Relaxed point defects in ZnHfN2 (Pna21)

Each is one defect in a periodic cell, named by the atoms that it adds and removes. Nearby atoms may have rearranged, and its site needn't be the most stable one. Unless it was free, the lattice is the bulk crystal's, which may come from another functional.

N in place of one Hf atom (Hf15N33Zn16, charge +1), loosely relaxed in r2SCAN+rVV10:
64
Lattice="-5.9598 -6.7671 5.2569 5.9598 -6.7671 5.2569 -5.9598 6.7671 5.2569" pbc="T T T"
Hf -0.48 -0.814 1.954
N -0.403 -0.784 4.251
N 2.533 -5.907 4.655
N -0.494 -4.223 4.679
N -3.392 -2.511 4.7
N -3.422 0.853 4.692
N -3.998 -5.636 4.834
Hf 0.566 -5.872 5.246
Hf 3.675 -4.358 5.242
Hf -2.456 -4.228 5.233
Zn 0.417 -2.436 5.184
Zn -2.28 -0.804 5.181
Hf -5.397 0.822 5.244
Hf -2.405 2.517 5.243
Zn -5.424 4.11 5.197
Zn -5.339 -2.413 5.283
N -5.149 -5.298 5.451
N -5.349 -5.665 6.76
N 3.48 -4.273 7.245
N 0.476 -9.319 7.318
N -2.556 -7.656 7.306
N 3.439 -7.648 7.256
N 0.495 -5.951 7.297
N -2.488 -4.186 7.26
N -5.505 -2.47 7.285
N 0.423 -2.466 7.286
N -2.423 -0.848 7.307
N -5.475 0.813 7.312
N -2.407 2.579 7.343
N -5.434 4.172 7.262
Hf -0.558 -7.637 7.835
Zn -3.454 -5.913 7.799
Zn -6.457 -4.175 7.832
Hf -3.514 -2.495 7.834
Zn -3.436 0.836 7.845
Hf 2.457 -9.289 7.883
Zn 2.509 -5.969 7.902
Zn -0.484 -4.21 7.856
Hf -6.549 -0.822 7.909
Zn -6.465 2.556 7.876
Hf -3.526 -9.337 7.969
Hf -0.531 -0.843 8.134
N -3.476 -5.937 9.842
N -6.417 -4.291 9.846
N -9.402 -2.601 9.813
N -0.486 -7.632 9.898
N -0.497 -4.325 9.904
N -3.524 -2.617 9.886
N -3.378 -9.423 10.04
N -6.504 -0.782 9.986
N -0.125 -11.298 10.094
N -0.564 -0.976 10.204
Hf -5.442 -6.001 10.436
Zn -2.492 -7.606 10.519
Hf -2.458 -4.278 10.482
Zn -5.483 -2.594 10.509
Zn -2.574 -0.909 10.454
Zn -8.476 -1.009 10.571
N -5.531 -6.01 12.502
N -2.56 -7.566 12.595
N -2.534 -4.251 12.568
Hf -3.547 -9.318 13.002
Zn -3.636 -5.901 13.109
Zn -6.333 -4.303 13.126

N in place of one Hf atom (Hf15N33Zn16, charge +3, atomic moments summing to 1.6 μB), loosely relaxed in r2SCAN+rVV10:
64
Lattice="-5.9598 -6.7671 5.2569 5.9598 -6.7671 5.2569 -5.9598 6.7671 5.2569" pbc="T T T"
Hf -0.497 -0.787 2.292
N -0.428 -0.803 4.353
N 2.461 -5.895 4.643
N -0.577 -4.201 4.671
N -3.417 -2.532 4.725
N -3.424 0.856 4.694
N -3.949 -5.867 4.781
Hf 3.645 -4.367 5.221
Hf -2.549 -4.29 5.234
Zn 0.407 -2.491 5.239
Zn -2.348 -0.804 5.233
Hf -5.415 0.789 5.195
Hf -2.375 2.52 5.231
N -5.322 -5.773 5.316
Hf 0.488 -5.836 5.26
Zn -5.377 -2.515 5.282
Zn -5.241 3.909 5.306
N -5.339 -5.778 6.814
N 3.457 -7.649 7.231
N 3.489 -4.282 7.232
N -5.502 4.22 7.23
N 0.486 -9.339 7.288
N -2.573 -7.679 7.313
N 0.465 -5.936 7.322
N -2.506 -4.189 7.262
N -5.49 -2.467 7.299
N 0.397 -2.409 7.334
N -2.394 -0.792 7.337
N -5.496 0.819 7.262
N -2.429 2.593 7.331
Hf -0.574 -7.664 7.812
Zn -3.446 -5.923 7.794
Zn -6.423 -4.2 7.763
Hf -3.494 -2.469 7.806
Zn -3.486 0.873 7.822
Hf 2.441 -9.302 7.903
Zn 2.487 -5.94 7.906
Zn -0.507 -4.185 7.862
Hf -6.552 -0.821 7.914
Zn -6.504 2.535 7.87
Hf -3.548 -9.334 7.973
Hf -0.491 -0.725 8.053
N -3.445 -5.928 9.828
N -6.393 -4.281 9.801
N -9.393 -2.605 9.807
N -0.486 -7.689 9.878
N -0.485 -4.274 9.914
N -3.476 -2.586 9.868
N -0.164 -11.415 10.048
N -3.421 -9.43 10.04
N -6.539 -0.757 9.996
N -0.126 -0.191 10.23
Hf -5.402 -5.959 10.404
Zn -2.485 -7.624 10.503
Hf -2.457 -4.268 10.494
Zn -5.516 -2.568 10.477
Zn -8.611 -0.884 10.544
Zn -2.91 -0.854 10.565
N -5.516 -5.973 12.436
N -2.557 -7.589 12.575
N -2.568 -4.257 12.575
Hf -3.543 -9.324 12.986
Zn -3.615 -5.942 13.145
Zn -6.361 -4.287 13.128

N in place of one Hf atom (Hf15N33Zn16, charge -1), loosely relaxed in r2SCAN+rVV10:
64
Lattice="-5.9598 -6.7671 5.2569 5.9598 -6.7671 5.2569 -5.9598 6.7671 5.2569" pbc="T T T"
Hf -0.494 -0.847 1.943
N -0.406 -0.794 4.276
N 2.543 -5.887 4.661
N -0.507 -4.218 4.682
N -3.42 -2.475 4.713
N -3.415 0.88 4.698
N -3.816 -5.686 4.791
Hf 0.56 -5.858 5.238
Hf 3.73 -4.341 5.234
Zn 0.424 -2.442 5.185
Zn -2.286 -0.796 5.188
Hf -2.402 2.559 5.227
Zn -5.41 4.043 5.209
N -5.266 -5.599 5.262
Hf -2.478 -4.177 5.288
Zn -5.422 -2.553 5.273
Hf -5.39 0.782 5.254
N -5.393 -5.8 6.732
N 0.45 -9.308 7.307
N -2.573 -7.623 7.296
N 3.393 -7.629 7.282
N 0.492 -5.924 7.285
N -2.514 -4.157 7.328
N 3.508 -4.247 7.251
N 0.418 -2.455 7.295
N -5.513 -2.445 7.326
N -2.409 -0.821 7.327
N -5.477 0.806 7.325
N -2.41 2.593 7.319
N -5.406 4.142 7.274
Hf -0.578 -7.616 7.803
Zn -3.572 -5.889 7.78
Zn -6.362 -4.258 7.778
Hf 2.426 -9.283 7.895
Zn 2.512 -5.929 7.902
Zn -0.494 -4.201 7.868
Hf -3.534 -2.457 7.856
Hf -6.564 -0.82 7.943
Zn -3.431 0.866 7.852
Zn -6.485 2.555 7.882
Hf -3.504 -9.318 7.961
Hf -0.526 -0.837 8.178
N -6.421 -4.295 9.836
N -9.406 -2.56 9.803
N -0.481 -7.638 9.866
N -3.486 -5.932 9.855
N -0.498 -4.38 9.91
N -3.571 -2.61 9.899
N -3.363 -9.416 10.033
N -6.535 -0.754 10.009
N -0.108 -11.226 10.064
N -0.657 -1.143 10.225
Zn -2.474 -7.592 10.506
Hf -5.448 -5.998 10.456
Hf -2.471 -4.265 10.465
Zn -5.537 -2.573 10.503
Zn -2.635 -0.908 10.486
Zn -8.72 -0.754 10.518
N -5.519 -6.01 12.52
N -2.536 -4.218 12.538
N -2.557 -7.564 12.575
Hf -3.536 -9.308 12.994
Zn -3.624 -5.895 13.22
Zn -6.331 -4.312 13.21

N in place of one Hf atom (Hf15N33Zn16, charge -3, atomic moments summing to 1.5 μB), loosely relaxed in r2SCAN+rVV10:
64
Lattice="-5.9598 -6.7671 5.2569 5.9598 -6.7671 5.2569 -5.9598 6.7671 5.2569" pbc="T T T"
N 0.515 -2.559 2.031
Hf -0.532 -0.815 2.405
N -0.551 -0.916 4.511
N 2.46 -5.949 4.631
N -0.524 -4.255 4.679
N -3.457 -2.551 4.664
N -3.454 0.822 4.654
Hf 0.525 -5.914 5.221
Hf 3.532 -4.27 5.226
Hf -2.499 -4.243 5.244
Zn -5.471 -2.617 5.232
Zn 0.419 -2.515 5.25
Zn -2.431 -0.851 5.236
Hf -2.462 2.511 5.23
Zn -5.478 4.287 5.223
N -4.195 -5.601 5.262
Hf -5.4 0.867 5.261
N 0.483 -9.254 7.281
N -2.491 -7.624 7.274
N 3.388 -7.6 7.276
N 0.459 -5.93 7.278
N -2.464 -4.181 7.291
N 3.46 -4.205 7.312
N -5.469 -2.513 7.282
N 0.429 -2.48 7.304
N -2.496 -0.847 7.292
N -5.509 0.828 7.315
N -2.568 2.548 7.262
Zn -3.509 -5.919 7.776
Zn -6.458 -4.206 7.846
Hf -6.516 -0.873 7.844
Hf -3.519 -9.3 7.9
Hf 2.427 -9.273 7.859
Hf -0.54 -7.618 7.896
N -5.468 -5.905 7.897
Zn 2.472 -5.921 7.869
Zn -0.485 -4.189 7.884
Hf -3.515 -2.511 7.867
Zn -3.482 0.832 7.867
Zn -6.467 2.572 7.891
Hf -0.535 -0.772 7.982
N -9.273 0.625 9.716
N -0.662 -10.741 9.786
N -0.465 -7.552 9.938
N -0.446 -4.257 9.923
N -9.44 -2.584 9.877
N -3.5 -2.594 9.906
N -6.426 -0.847 9.894
N -3.543 -9.347 9.954
N -3.363 -5.924 9.969
N -6.486 -4.176 9.965
N -0.571 -0.908 9.975
Hf -5.436 -5.941 10.172
Zn -2.475 -7.662 10.465
Hf -2.412 -4.238 10.486
Zn -5.459 -2.566 10.515
Zn -8.362 -1.011 10.507
Zn -2.472 -0.84 10.467
N -5.507 -5.939 12.349
N -2.505 -7.656 12.515
N -2.507 -4.201 12.551
Zn -3.582 -5.956 12.894
Hf -3.556 -9.298 13.086
Zn -6.391 -4.301 13.15

N in place of one Hf atom (Hf15N33Zn16, charge -5), loosely relaxed in r2SCAN+rVV10:
64
Lattice="-5.9598 -6.7671 5.2569 5.9598 -6.7671 5.2569 -5.9598 6.7671 5.2569" pbc="T T T"
N 0.484 -2.546 2.037
Hf -0.589 -0.866 2.581
N 2.444 -5.939 4.646
N -3.477 -2.527 4.586
N -3.456 0.828 4.639
N -0.478 -4.269 4.667
N -0.556 -0.934 4.65
Hf 0.491 -5.938 5.201
Hf 3.481 -4.24 5.233
Zn -5.424 -2.717 5.223
Zn 0.438 -2.581 5.25
Zn -2.495 -0.875 5.236
Hf -2.464 2.506 5.243
Zn -5.5 4.318 5.24
Hf -2.549 -4.242 5.32
Hf -5.401 0.842 5.258
N -4.067 -5.512 5.451
N -2.497 -7.642 7.248
N 0.444 -9.268 7.294
N 3.378 -7.588 7.283
N 0.44 -5.948 7.272
N 3.434 -4.194 7.324
N -5.477 -2.538 7.265
N 0.476 -2.507 7.283
N -2.544 -0.809 7.271
N -5.517 0.819 7.305
N -2.586 2.539 7.265
Zn -3.721 -5.976 7.355
N -2.424 -4.056 7.43
Hf 2.415 -9.3 7.805
Hf -6.53 -0.888 7.815
Hf -3.534 -9.288 7.866
Hf -0.572 -7.626 7.905
Zn 2.445 -5.914 7.857
Zn -6.488 -4.196 7.87
Zn -0.465 -4.188 7.898
Hf -3.53 -2.468 7.932
Hf -0.553 -0.806 7.877
Zn -3.511 0.846 7.885
Zn -6.509 2.555 7.902
N -5.586 -5.937 7.963
N -9.078 0.697 9.715
N -0.728 -10.733 9.783
N -0.63 -0.985 9.832
N -6.393 -0.901 9.849
N -3.549 -9.317 9.909
N -0.477 -7.567 9.942
N -0.403 -4.27 9.932
N -9.453 -2.598 9.92
N -3.388 -5.918 9.973
N -6.492 -4.17 9.98
N -3.522 -2.558 9.97
Hf -5.414 -5.928 10.208
Hf -2.407 -4.244 10.403
Zn -8.373 -0.954 10.444
Zn -2.501 -7.631 10.454
Zn -5.472 -2.567 10.537
Zn -2.456 -0.814 10.484
N -5.504 -5.925 12.366
N -2.512 -7.668 12.494
N -2.481 -4.171 12.458
Hf -3.55 -9.277 13.13
Zn -3.596 -5.926 13.07
Zn -6.413 -4.322 13.168

N in place of one Hf atom (Hf15N33Zn16, charge +2, atomic moments summing to 0.7 μB), loosely relaxed in r2SCAN+rVV10:
64
Lattice="-5.9598 -6.7671 5.2569 5.9598 -6.7671 5.2569 -5.9598 6.7671 5.2569" pbc="T T T"
N 0.507 -2.569 2.021
Hf -0.487 -0.8 2.18
N -0.405 -0.781 4.301
N 2.527 -5.895 4.652
N -0.503 -4.227 4.673
N -3.396 -2.524 4.704
N -3.421 0.851 4.689
N -4.034 -5.619 4.818
Hf 0.559 -5.873 5.246
Hf 3.654 -4.337 5.246
Hf -2.469 -4.249 5.23
Zn 0.442 -2.474 5.179
Zn -2.322 -0.811 5.185
Hf -5.396 0.848 5.236
Hf -2.389 2.503 5.24
Zn -5.362 4.121 5.237
Zn -5.347 -2.422 5.273
N -5.192 -5.325 5.429
N -5.394 -5.718 6.738
N 0.479 -9.32 7.318
N -2.54 -7.663 7.299
N 3.451 -7.644 7.273
N 0.486 -5.948 7.3
N 3.474 -4.264 7.252
N -2.497 -4.192 7.258
N -5.507 -2.487 7.274
N 0.421 -2.47 7.272
N -2.432 -0.849 7.28
N -5.466 0.825 7.298
N -2.406 2.573 7.337
Zn -3.454 -5.925 7.774
Zn -6.459 -4.18 7.826
Zn -0.495 -4.208 7.85
Hf -3.521 -2.499 7.821
Zn -3.445 0.844 7.84
Hf 2.455 -9.294 7.888
Hf -0.55 -7.637 7.857
Zn 2.49 -5.954 7.902
Hf -6.538 -0.822 7.88
Zn -6.469 2.552 7.874
Hf -3.522 -9.339 7.958
Hf -0.539 -0.844 8.024
N -3.464 -5.923 9.825
N -6.393 -4.283 9.844
N -9.388 -2.607 9.828
N -0.485 -7.616 9.918
N -0.481 -4.267 9.904
N -3.482 -2.58 9.882
N -3.391 -9.405 10.026
N -6.47 -0.794 9.956
N -0.172 -11.321 10.081
N -0.602 -1.049 10.157
Hf -5.414 -5.976 10.44
Zn -2.494 -7.598 10.518
Hf -2.448 -4.264 10.48
Zn -5.459 -2.583 10.508
Zn -2.603 -0.858 10.495
Zn -8.366 -1.086 10.583
N -5.524 -6.004 12.499
N -2.56 -7.567 12.597
N -2.538 -4.251 12.563
Hf -3.544 -9.312 13.013
Zn -3.626 -5.904 13.125
Zn -6.34 -4.297 13.136

N in place of one Hf atom (Hf15N33Zn16, charge -2, atomic moments summing to 0.7 μB), loosely relaxed in r2SCAN+rVV10:
64
Lattice="-5.9598 -6.7671 5.2569 5.9598 -6.7671 5.2569 -5.9598 6.7671 5.2569" pbc="T T T"
N 0.515 -2.566 2.027
Hf -0.513 -0.804 2.35
N -0.546 -0.905 4.473
N 2.468 -5.948 4.629
N -0.532 -4.229 4.687
N -3.452 -2.552 4.681
N -3.453 0.819 4.661
Hf 0.534 -5.884 5.232
Hf 3.58 -4.299 5.214
Hf -2.492 -4.231 5.235
Zn -5.483 -2.602 5.238
Zn 0.431 -2.485 5.238
Zn -2.411 -0.846 5.233
Hf -2.464 2.508 5.239
Zn -5.47 4.277 5.213
N -4.354 -5.586 5.254
Hf -5.404 0.855 5.257
N 0.477 -9.251 7.28
N -2.506 -7.617 7.273
N 3.394 -7.611 7.277
N 0.472 -5.916 7.282
N -2.47 -4.201 7.269
N 3.48 -4.228 7.287
N -5.481 -2.493 7.294
N 0.431 -2.471 7.3
N -2.489 -0.85 7.296
N -5.511 0.834 7.314
N -2.55 2.56 7.281
Zn -6.445 -4.214 7.828
Hf -3.516 -2.515 7.849
Hf -3.523 -9.302 7.915
Hf 2.424 -9.272 7.875
Hf -0.539 -7.605 7.874
N -5.418 -5.899 7.874
Zn -3.453 -5.909 7.884
Zn 2.487 -5.925 7.874
Zn -0.485 -4.182 7.88
Hf -6.522 -0.852 7.867
Zn -3.48 0.831 7.859
Zn -6.465 2.573 7.892
Hf -0.538 -0.773 8.003
N -0.55 -10.86 9.824
N -9.44 -2.596 9.849
N -9.448 0.646 9.832
N -0.464 -7.57 9.919
N -0.447 -4.26 9.921
N -6.494 -4.168 9.95
N -3.507 -2.593 9.893
N -6.466 -0.802 9.925
N -3.496 -9.359 9.97
N -3.356 -5.917 10.021
N -0.564 -0.901 10.011
Hf -5.456 -5.939 10.151
Zn -2.45 -7.673 10.47
Hf -2.403 -4.212 10.503
Zn -5.463 -2.555 10.507
Zn -8.365 -1.086 10.532
Zn -2.48 -0.847 10.469
N -5.526 -5.94 12.337
N -2.515 -7.637 12.543
N -2.52 -4.217 12.582
Zn -3.595 -5.955 12.677
Hf -3.547 -9.322 13.05
Zn -6.392 -4.29 13.146

N in place of one Hf atom (Hf15N33Zn16, charge -4, atomic moments summing to 0.7 μB), loosely relaxed in r2SCAN+rVV10:
64
Lattice="-5.9598 -6.7671 5.2569 5.9598 -6.7671 5.2569 -5.9598 6.7671 5.2569" pbc="T T T"
N 0.504 -2.549 2.03
Hf -0.557 -0.831 2.479
N 2.459 -5.949 4.631
N -3.492 -2.508 4.587
N -0.549 -0.931 4.567
N -3.453 0.825 4.647
N -0.456 -4.255 4.669
Hf 0.517 -5.93 5.214
Hf 3.525 -4.266 5.221
Hf -2.501 -4.199 5.209
Zn -5.453 -2.656 5.223
Zn -2.456 -0.86 5.231
Hf -5.403 0.85 5.248
Hf -2.466 2.507 5.246
Zn -5.494 4.291 5.225
Zn 0.447 -2.541 5.253
N -4.018 -5.587 5.468
N 0.451 -9.259 7.28
N -2.495 -7.641 7.255
N 3.386 -7.581 7.266
N 0.448 -5.936 7.279
N 3.447 -4.201 7.305
N -2.45 -4.134 7.314
N -5.471 -2.526 7.275
N 0.448 -2.493 7.299
N -2.514 -0.843 7.28
N -5.509 0.822 7.299
N -2.573 2.544 7.278
Zn -3.615 -5.921 7.528
Hf 2.413 -9.269 7.805
Hf -6.519 -0.879 7.831
Hf -3.527 -9.292 7.892
Hf -0.562 -7.618 7.897
N -5.539 -5.907 7.948
Zn 2.456 -5.912 7.863
Zn -6.484 -4.192 7.866
Zn -0.497 -4.19 7.883
Hf -3.518 -2.508 7.89
Hf -0.538 -0.786 7.939
Zn -3.493 0.83 7.869
Zn -6.467 2.565 7.895
N -0.655 -10.783 9.804
N -9.098 0.69 9.763
N -3.521 -9.331 9.942
N -0.476 -7.568 9.939
N -0.436 -4.269 9.924
N -9.454 -2.606 9.888
N -3.503 -2.59 9.936
N -6.411 -0.874 9.872
N -0.588 -0.938 9.911
N -3.377 -5.921 9.954
N -6.494 -4.174 9.984
Hf -5.424 -5.937 10.185
Zn -2.489 -7.633 10.47
Hf -2.412 -4.254 10.467
Zn -5.468 -2.565 10.518
Zn -8.377 -1.005 10.462
Zn -2.461 -0.83 10.46
N -5.484 -5.936 12.37
N -2.511 -7.65 12.52
N -2.493 -4.189 12.531
Zn -3.575 -5.941 13.02
Hf -3.553 -9.292 13.099
Zn -6.387 -4.312 13.165

Zn in place of one N atom (Hf16N31Zn17, charge +1), loosely relaxed in r2SCAN+rVV10:
64
Lattice="-5.9598 -6.7671 5.2569 5.9598 -6.7671 5.2569 -5.9598 6.7671 5.2569" pbc="T T T"
N 0.396 -2.419 2.045
Hf -0.509 -0.7 2.568
N 2.506 -5.924 4.668
N -0.476 -4.257 4.659
N -3.473 -2.585 4.662
N -0.481 -0.771 4.716
N -3.471 0.842 4.653
Hf 0.544 -5.922 5.231
Hf -2.453 -4.291 5.184
Hf 3.541 -4.262 5.228
Zn -5.468 -2.597 5.223
Zn 0.493 -2.561 5.172
Zn -2.531 -0.854 5.188
Hf -5.422 0.84 5.241
Zn -5.52 4.291 5.221
Hf -2.519 2.52 5.302
Zn -5.067 -5.351 7.035
N 0.446 -2.641 7.206
N -2.652 -0.929 7.229
N 0.517 -9.299 7.303
N -2.501 -7.644 7.308
N 3.519 -7.584 7.281
N 0.48 -5.979 7.294
N -2.582 -4.314 7.268
N 3.445 -4.211 7.308
N -5.542 -2.637 7.295
N -5.512 0.817 7.295
N -2.599 2.542 7.335
Hf -0.642 -0.976 7.559
Hf -3.583 -9.28 7.871
Hf 2.472 -9.246 7.878
Hf -0.523 -7.665 7.878
Zn 2.47 -5.932 7.875
Zn -0.496 -4.28 7.879
Hf -3.576 -2.602 7.881
Hf -6.504 -0.891 7.866
Zn -3.519 0.786 7.891
Zn -6.418 2.566 7.887
Zn -3.112 -6.018 8.225
Zn -6.7 -4.021 8.179
N -0.559 -0.924 9.613
N -0.506 -10.977 9.8
N -9.365 0.809 9.791
N -3.467 -9.349 9.911
N -0.466 -7.627 9.932
N -0.443 -4.24 9.914
N -3.464 -2.566 9.929
N -6.453 -0.834 9.914
N -9.475 -2.56 9.953
N -6.491 -4.161 10.124
N -3.317 -5.917 10.167
Hf -5.375 -5.855 10.437
Zn -2.439 -0.834 10.446
Zn -5.425 -2.485 10.539
Zn -8.466 -0.847 10.499
Zn -2.431 -7.713 10.555
Hf -2.366 -4.177 10.578
N -2.498 -7.705 12.576
N -5.482 -5.968 12.601
N -2.452 -4.155 12.616
Zn -3.353 -5.937 12.978
Zn -6.534 -4.161 12.999
Hf -3.59 -9.322 13.149
Hf -5.442 -5.965 14.997

Zn in place of one N atom (Hf16N31Zn17, charge +3), loosely relaxed in r2SCAN+rVV10:
64
Lattice="-5.9598 -6.7671 5.2569 5.9598 -6.7671 5.2569 -5.9598 6.7671 5.2569" pbc="T T T"
N 0.388 -2.407 2.05
Hf -0.5 -0.688 2.576
N -3.391 -5.921 4.639
N -3.453 -2.56 4.601
N -0.449 -0.736 4.643
N 2.502 -5.921 4.664
N -0.459 -4.248 4.655
N -3.478 0.847 4.653
Hf 0.531 -5.949 5.189
Hf 3.511 -4.252 5.231
Hf -2.417 -4.225 5.192
Zn -5.43 -2.544 5.184
Zn 0.498 -2.549 5.175
Zn -2.517 -0.838 5.178
Hf -5.426 0.847 5.254
Hf -2.483 2.496 5.271
Zn -5.511 4.238 5.251
Zn -4.9 -4.915 6.955
N 0.408 -2.641 7.213
N -2.63 -0.901 7.216
N 0.514 -9.34 7.286
N -2.466 -7.698 7.279
N 3.541 -7.564 7.293
N 0.463 -6.003 7.258
N -2.711 -4.274 7.275
N 3.369 -4.202 7.298
N -5.512 -2.71 7.282
N -5.514 0.803 7.311
N -2.559 2.525 7.313
Hf -0.682 -1.036 7.737
Hf -3.581 -9.306 7.85
Hf 2.49 -9.255 7.817
Hf -6.502 -0.929 7.812
Hf -0.505 -7.69 7.879
Zn 2.436 -5.942 7.875
Zn -0.446 -4.314 7.884
Hf -3.574 -2.523 7.938
Zn -3.518 0.804 7.889
Zn -6.419 2.566 7.879
Zn -3.08 -6.074 8.103
Zn -6.798 -4.028 8.109
N -0.533 -0.9 9.775
N -0.472 -10.989 9.904
N -3.476 -9.344 9.889
N -0.483 -7.615 9.947
N -0.486 -4.255 9.9
N -6.45 -0.882 9.854
N -3.472 -5.937 10.012
N -6.43 -4.283 10.012
N -9.466 -2.584 9.954
N -3.45 -2.554 9.98
Zn -2.474 -7.688 10.523
Hf -2.418 -4.235 10.525
Zn -5.451 -2.535 10.513
Zn -8.436 -0.878 10.487
Zn -2.459 -0.816 10.49
Hf -5.394 -5.902 10.669
N -2.512 -7.694 12.555
N -2.456 -4.195 12.564
N -5.51 -6.034 12.776
Zn -3.224 -5.941 13.091
Zn -6.577 -4.115 13.083
Hf -3.622 -9.305 13.153
Hf -5.41 -5.943 14.93

Zn in place of one N atom (Hf16N31Zn17, charge +5), loosely relaxed in r2SCAN+rVV10:
64
Lattice="-5.9598 -6.7671 5.2569 5.9598 -6.7671 5.2569 -5.9598 6.7671 5.2569" pbc="T T T"
N 0.375 -2.451 2.072
Hf -0.517 -0.765 2.602
N -3.469 -2.574 4.545
N 2.566 -5.93 4.691
N -0.442 -4.26 4.676
N -0.465 -0.786 4.661
N -3.486 0.807 4.678
Zn -5.434 -2.38 4.943
Hf -2.414 -4.245 5.118
Hf 0.579 -5.94 5.205
Zn 0.525 -2.586 5.186
Zn -2.538 -0.882 5.198
Hf 3.579 -4.284 5.282
Hf -5.435 0.828 5.266
Hf -2.496 2.457 5.287
Zn -5.503 4.205 5.269
Zn -4.941 -4.28 6.484
N -3.014 -4.255 7.151
N 0.421 -2.654 7.215
N -2.643 -0.932 7.244
N 0.46 -9.342 7.343
N -2.581 -7.666 7.289
N 3.562 -7.584 7.295
N 0.501 -6.017 7.263
N 3.398 -4.236 7.336
N -5.56 -2.573 7.341
N -5.493 0.811 7.328
N -2.52 2.51 7.347
Hf -0.697 -1.071 7.724
Hf 2.474 -9.266 7.759
Hf -0.581 -7.655 7.813
Hf -3.585 -9.338 7.886
Zn 2.466 -5.971 7.91
Hf -6.544 -0.852 7.889
Zn -3.501 0.803 7.911
Zn -6.418 2.54 7.9
Zn -3.143 -5.982 8.029
Zn -0.232 -4.335 7.953
Hf -3.624 -2.483 8.041
Zn -6.818 -3.878 8.181
N -0.487 -0.921 9.787
N -9.308 0.784 9.84
N -3.439 -9.404 9.922
N -0.549 -7.569 9.875
N -0.491 -4.268 9.905
N -6.443 -0.872 9.943
N -3.495 -5.951 9.954
N -6.425 -4.31 10.021
N -9.463 -2.621 9.96
N -3.443 -2.581 10.086
N -0.281 -11.074 10.238
Zn -2.506 -7.7 10.5
Zn -8.448 -0.918 10.505
Zn -2.411 -0.83 10.493
Hf -5.394 -5.943 10.648
Hf -2.417 -4.282 10.555
Zn -5.465 -2.546 10.55
N -2.528 -7.709 12.529
N -2.456 -4.219 12.595
N -5.542 -6.017 12.77
Zn -6.544 -4.174 12.948
Zn -3.214 -5.966 13.051
Hf -3.608 -9.318 13.155
Hf -5.335 -6.01 14.861

Zn in place of one N atom (Hf16N31Zn17, charge -1), loosely relaxed in r2SCAN+rVV10:
64
Lattice="-5.9598 -6.7671 5.2569 5.9598 -6.7671 5.2569 -5.9598 6.7671 5.2569" pbc="T T T"
N 0.4 -2.49 2.045
Hf -0.534 -0.747 2.596
N 2.528 -5.9 4.677
N -0.473 -4.256 4.663
N -3.459 -2.614 4.696
N -0.51 -0.803 4.719
N -3.459 0.847 4.66
Hf 0.558 -5.916 5.222
Hf -2.437 -4.31 5.239
Hf 3.549 -4.234 5.245
Zn 0.502 -2.552 5.18
Zn -2.533 -0.859 5.202
Zn -5.465 -2.634 5.258
Hf -5.4 0.845 5.27
Hf -2.525 2.553 5.308
Zn -5.522 4.292 5.253
Zn -5.257 -5.515 7.22
N 0.441 -2.572 7.215
N -2.649 -0.906 7.244
N 0.554 -9.311 7.295
N -2.334 -7.701 7.271
N 3.466 -7.628 7.286
N 0.497 -5.957 7.273
N -2.475 -4.285 7.308
N 3.28 -4.148 7.299
N -5.55 -2.648 7.315
N -5.49 0.81 7.319
N -2.599 2.576 7.343
Hf -0.63 -0.898 7.571
Hf -3.571 -9.214 7.849
Hf 2.487 -9.304 7.894
Hf -0.442 -7.666 7.908
Zn 2.478 -5.936 7.869
Zn -0.464 -4.25 7.871
Hf -3.57 -2.616 7.853
Hf -6.499 -0.906 7.851
Zn -3.496 0.818 7.897
Zn -6.433 2.552 7.883
Zn -3.236 -6.109 8.079
Zn -6.814 -4.151 8.117
N -0.559 -0.909 9.637
N -0.497 -10.984 9.769
N -9.366 0.828 9.777
Hf 0.513 -12.744 9.947
N -3.456 -9.328 9.893
N -0.404 -4.243 9.914
N -3.466 -2.562 9.896
N -6.425 -0.826 9.893
N -0.432 -7.629 9.975
N -9.483 -2.517 9.987
N -3.304 -5.903 10.11
N -6.521 -4.121 10.126
Hf -5.386 -5.844 10.314
Zn -2.434 -7.671 10.533
Hf -2.355 -4.19 10.509
Zn -5.425 -2.493 10.524
Zn -8.431 -0.817 10.5
Zn -2.45 -0.837 10.462
N -5.477 -5.941 12.472
N -2.493 -7.658 12.56
N -2.446 -4.184 12.553
Zn -3.431 -5.918 12.972
Zn -6.497 -4.195 12.986
Hf -3.612 -9.243 13.177

Zn in place of one N atom (Hf16N31Zn17, charge -3), loosely relaxed in r2SCAN+rVV10:
64
Lattice="-5.9598 -6.7671 5.2569 5.9598 -6.7671 5.2569 -5.9598 6.7671 5.2569" pbc="T T T"
Hf -0.738 -1.167 2.797
N 2.557 -5.878 4.678
N -0.49 -4.284 4.686
N -3.506 -2.649 4.739
N -3.44 0.845 4.665
Hf -5.449 -5.99 4.898
N -0.555 -0.916 4.872
Zn 0.548 -2.609 5.231
Hf 0.596 -5.898 5.261
Hf -2.452 -4.325 5.292
Hf 3.588 -4.232 5.274
Zn -5.514 -2.618 5.265
Zn -2.585 -0.891 5.253
Hf -5.388 0.85 5.26
Hf -2.48 2.564 5.258
Zn -5.514 4.33 5.265
N 0.519 -2.542 7.242
N 0.49 -9.314 7.291
N 3.312 -7.698 7.272
N -2.354 -7.633 7.274
N 0.542 -5.921 7.301
N -2.336 -4.176 7.334
N 3.362 -4.125 7.332
N -5.566 -2.426 7.283
N -2.641 -0.881 7.283
N -5.471 0.837 7.306
N -2.577 2.609 7.293
N -5.514 4.111 7.29
Zn -5.486 -5.961 7.364
Hf -0.582 -0.847 7.509
Hf -3.562 -9.186 7.84
Hf -3.592 -2.594 7.826
Hf 2.41 -9.38 7.921
Hf -0.453 -7.627 7.875
Zn -3.284 -5.925 7.926
Zn 2.563 -5.93 7.869
Zn -0.395 -4.198 7.9
Hf -6.536 -0.798 7.901
Zn -3.473 0.86 7.89
Zn -6.5 2.497 7.896
Zn -6.592 -4.072 7.985
N -0.534 -0.898 9.59
N -0.486 -10.996 9.761
N -9.372 0.826 9.774
N -3.422 -9.331 9.889
N -0.443 -7.598 9.927
N -0.387 -4.234 9.936
N -3.472 -2.542 9.863
N -3.313 -5.877 10.013
N -9.453 -2.501 9.984
N -6.406 -0.792 9.955
Hf -5.404 -5.876 10.131
N -6.489 -4.106 10.052
Zn -2.445 -7.617 10.5
Hf -2.369 -4.184 10.462
Zn -5.414 -2.499 10.526
Zn -8.435 -0.797 10.515
Zn -2.394 -0.83 10.483
N -5.48 -5.9 12.317
N -2.511 -7.6 12.525
N -2.489 -4.221 12.506
Zn -3.546 -5.917 12.983
Zn -6.489 -4.251 12.986
Hf -3.549 -9.217 13.179
